Relaxed structures: Zn0.3125Cd0.6875Se/Zn0.5Cd0.4375Mg0.0625Se on ZnTe(001)

Each layer is strained to the substrate's lattice, and an alloy is one quasirandom cell.

Bulk Zn0.3125Cd0.6875Se, strained in its (001) plane (11 Cd, 16 Se and 5 Zn atoms), relaxed in r2SCAN+rVV10:
32
Lattice="8.6083 0 0 0 8.6083 0 0 0 11.5944" pbc="T T T"
Zn 4.308 0.042 0.722
Zn 8.606 0.04 0.725
Cd 4.314 4.263 0.724
Zn 8.604 4.263 0.726
Se 2.153 0.002 1.974
Se 6.457 0.126 2.034
Se 6.57 4.192 2.126
Se 2.04 4.304 2.068
Cd 2.136 2.125 3.533
Zn 6.474 2.139 3.5
Cd 2.136 6.485 3.53
Cd 6.475 6.487 3.506
Se 8.489 2.141 4.93
Se 4.422 2.154 4.896
Se 4.301 6.453 5.035
Se 0.004 6.457 5.07
Cd 0.009 0.045 6.521
Cd 4.29 0.047 6.509
Cd 0.01 4.25 6.532
Cd 4.293 4.255 6.521
Se 6.458 0 8.007
Se 6.453 4.299 8.041
Se 2.142 0.124 8.081
Se 2.153 4.179 8.114
Zn 2.134 2.134 9.521
Cd 6.484 2.133 9.54
Cd 2.122 6.473 9.515
Cd 6.481 6.471 9.532
Se 4.195 2.04 10.883
Se 0.114 2.151 10.976
Se 4.308 6.57 11.011
Se 8.598 6.455 11.105

Bulk Zn0.5Cd0.4375Mg0.0625Se, strained in its (001) plane (7 Cd, 1 Mg, 16 Se and 8 Zn atoms), relaxed in r2SCAN+rVV10:
32
Lattice="8.6083 0 0 0 8.6083 0 0 0 11.1059" pbc="T T T"
Zn 8.558 0.032 0.738
Cd 8.55 4.276 0.74
Cd 4.356 0.038 0.758
Cd 4.359 4.27 0.755
Se 2.03 0.114 2.069
Se 6.583 0.004 2.218
Se 2.147 4.188 2.203
Se 6.459 4.309 2.359
Zn 2.097 2.105 3.51
Zn 6.504 2.11 3.549
Cd 2.104 6.498 3.531
Zn 6.507 6.507 3.556
Se 4.3 2.029 4.732
Se 8.607 2.151 4.877
Se 4.419 6.57 4.853
Se 8.493 6.458 4.992
Zn 4.349 0.036 6.168
Zn 8.568 0.037 6.206
Cd 4.364 4.257 6.186
Zn 8.571 4.268 6.214
Se 2.158 0.004 7.378
Se 6.452 0.072 7.536
Se 2.046 4.312 7.503
Se 6.583 4.224 7.667
Zn 6.501 2.1 8.939
Cd 2.111 2.113 8.97
Cd 2.103 6.509 8.975
Mg 6.484 6.488 8.958
Se 4.429 2.154 10.278
Se 8.481 2.033 10.407
Se 4.349 6.457 10.372
Se 8.544 6.577 10.494

A superlattice of the two layers (26 Cd, 1 Mg, 48 Se and 21 Zn atoms), relaxed in r2SCAN:
96
Lattice="8.6083 0 0 0 8.6083 0 0 0 34.0504" pbc="T T T"
Cd 4.344 4.256 0.637
Zn 4.343 0.043 0.68
Zn 8.564 0.043 0.716
Zn 8.559 4.265 0.705
Se 2.157 0.006 1.901
Se 2.05 4.31 1.974
Se 6.444 0.128 2.06
Se 6.546 4.196 2.132
Cd 2.133 2.136 3.479
Zn 6.46 2.146 3.506
Cd 2.133 6.486 3.478
Cd 6.462 6.488 3.515
Se 8.5 2.147 4.909
Se 4.397 2.162 4.885
Se 0.015 6.459 5.05
Se 4.275 6.459 5.025
Cd 0.008 0.049 6.511
Cd 4.275 0.055 6.504
Cd 0.009 4.253 6.523
Cd 4.278 4.261 6.516
Se 6.45 0.008 8.004
Se 6.446 4.304 8.034
Se 2.135 0.13 8.087
Se 2.146 4.186 8.115
Zn 2.134 2.144 9.53
Cd 2.12 6.475 9.52
Cd 6.474 6.474 9.537
Cd 6.479 2.142 9.551
Se 4.189 2.057 10.907
Se 0.115 2.16 10.983
Se 4.301 6.556 11.034
Se 8.598 6.451 11.111
Zn 0.006 0.039 12.318
Zn 4.292 0.041 12.323
Zn 0.01 4.265 12.348
Cd 4.305 4.264 12.386
Se 2.144 0.008 13.596
Se 6.459 0.123 13.609
Se 2.022 4.305 13.745
Se 6.594 4.184 13.761
Zn 6.508 2.102 15.112
Cd 6.503 6.509 15.104
Cd 2.106 2.105 15.204
Cd 2.103 6.513 15.191
Se 4.448 2.149 16.48
Se 8.464 2.017 16.626
Se 4.327 6.453 16.619
Se 8.581 6.577 16.758
Cd 4.366 0.046 18.09
Zn 8.563 0.034 18.104
Cd 4.368 4.253 18.091
Cd 8.55 4.256 18.08
Se 2.042 0.12 19.425
Se 6.583 0.002 19.571
Se 2.153 4.175 19.551
Se 6.462 4.302 19.707
Zn 2.102 2.106 20.882
Zn 6.505 2.108 20.911
Cd 2.112 6.489 20.882
Zn 6.507 6.5 20.917
Se 4.307 2.026 22.11
Se -0.001 2.148 22.248
Se 4.422 6.568 22.224
Se 8.499 6.454 22.352
Zn 4.356 0.033 23.551
Zn 8.573 0.032 23.578
Cd 4.37 4.255 23.568
Zn 8.573 4.267 23.592
Se 2.162 8.607 24.763
Se 6.461 0.071 24.922
Se 2.049 4.307 24.886
Se 6.589 4.227 25.055
Zn 6.505 2.101 26.337
Mg 6.494 6.493 26.343
Cd 2.115 2.109 26.361
Cd 2.111 6.503 26.368
Se 4.432 2.152 27.679
Se 8.487 2.032 27.809
Se 4.362 6.452 27.763
Se 8.548 6.576 27.888
Cd 4.36 0.03 29.265
Zn 8.567 0.029 29.252
Cd 4.364 4.27 29.269
Cd 8.555 4.277 29.255
Se 2.035 0.11 30.589
Se 6.588 -0.001 30.731
Se 2.15 4.192 30.729
Se 6.463 4.31 30.88
Zn 2.098 2.102 32.038
Zn 6.505 2.105 32.068
Cd 2.101 6.501 32.072
Zn 6.507 6.51 32.088
Se 4.301 2.015 33.256
Se 8.606 2.146 33.412
Se 4.422 6.587 33.392
Se 8.485 6.466 33.543
